Relaxed point defects in Sr3Te3As8 (P21/m)

Each is one defect in a periodic cell, named by the atoms that it adds and removes. Nearby atoms may have rearranged, and its site needn't be the most stable one. Unless it was free, the lattice is the bulk crystal's, which may come from another functional.

One Sr vacancy (As64Sr23Te24), relaxed in r2SCAN+rVV10:
111
Lattice="9.2933 0 0.0038 18.5866 14.4029 0.0075 -1.4284 0 24.5708" pbc="T T T"
As 5.899 1.549 1.635
As 10.543 1.549 1.629
As 8.859 3.356 1.706
As 13.504 3.352 1.707
As 10.532 5.165 1.689
As 15.172 5.165 1.669
As 13.491 6.959 1.672
As 18.144 6.957 1.687
As 15.178 8.751 1.739
As 18.144 10.545 1.686
As 22.786 10.543 1.674
As 19.825 12.337 1.693
As 24.466 12.337 1.674
As 22.798 14.149 1.71
As 27.445 14.146 1.714
As 19.824 8.751 1.756
As 1.855 1.549 4.039
As 6.507 1.549 4.051
As 12.836 3.347 4.106
As 8.185 3.353 4.102
As 6.504 5.16 4.085
As 11.164 5.159 4.105
As 17.5 6.935 4.146
As 12.833 6.961 4.118
As 15.84 8.751 4.142
As 22.126 10.541 4.121
As 17.501 10.566 4.145
As 15.798 12.341 4.09
As 20.457 12.343 4.109
As 26.772 14.149 4.11
As 22.129 14.155 4.109
As 11.128 8.751 4.178
Sr 5.124 3.893 7.231
Sr 9.773 3.97 7.217
Te 16.707 6.309 7.246
Sr 14.401 8.745 7.237
Te 16.707 11.182 7.246
Sr 19.066 13.521 7.221
Sr 23.71 13.598 7.24
Te 2.79 1.544 7.341
Te 7.495 1.544 7.346
Te 12.145 6.291 7.266
Te 21.438 11.2 7.268
Sr 2.822 1.544 10.634
Sr 7.457 1.544 10.638
Te 9.786 3.943 10.563
Te 5.142 3.957 10.572
Sr 12.082 6.376 10.583
Sr 16.789 6.38 10.577
Te 14.435 8.745 10.562
Te 19.082 8.745 10.617
Sr 16.788 11.111 10.578
Sr 21.375 11.114 10.587
Te 19.08 13.547 10.567
Te 23.729 13.533 10.58
Sr 5.141 3.949 13.893
Sr 9.787 3.952 13.894
Sr 14.434 8.745 13.891
Sr 19.079 8.745 13.895
Sr 19.08 13.538 13.898
Sr 23.728 13.541 13.9
Te 2.813 1.544 13.967
Te 7.465 1.544 13.971
Te 7.461 6.341 13.952
Te 12.116 6.341 13.955
Te 16.754 11.149 13.956
Te 21.409 11.149 13.959
Te 5.144 3.942 17.213
Te 9.791 3.945 17.214
Te 14.429 8.745 17.21
Te 19.077 8.745 17.222
Te 19.084 13.546 17.217
Te 23.731 13.549 17.221
Sr 2.815 1.544 17.304
Sr 7.464 1.544 17.308
Sr 7.461 6.344 17.292
Sr 12.112 6.344 17.294
Sr 16.755 11.147 17.296
Sr 21.405 11.147 17.298
As 1.279 1.547 20.49
As 5.926 1.547 20.492
As 4.249 3.353 20.536
As 8.895 3.353 20.539
As 5.939 5.148 20.528
As 10.585 5.149 20.532
As 8.903 6.952 20.504
As 13.553 6.953 20.501
As 13.553 10.544 20.501
As 18.196 10.546 20.508
As 15.233 12.349 20.532
As 19.879 12.348 20.537
As 18.189 14.145 20.543
As 22.835 14.145 20.544
As 10.586 8.749 20.565
As 15.239 8.749 20.567
As 1.93 1.547 22.882
As 6.576 1.547 22.885
As 3.613 3.351 22.95
As 6.556 5.144 22.936
As 11.206 5.144 22.939
As 8.233 6.953 22.906
As 12.882 6.954 22.902
As 12.882 10.543 22.902
As 17.526 10.545 22.91
As 15.849 12.354 22.941
As 20.499 12.353 22.944
As 8.258 3.352 22.952
As 11.188 8.749 22.988
As 15.833 8.749 22.99
As 17.551 14.145 22.956
As 22.199 14.147 22.957
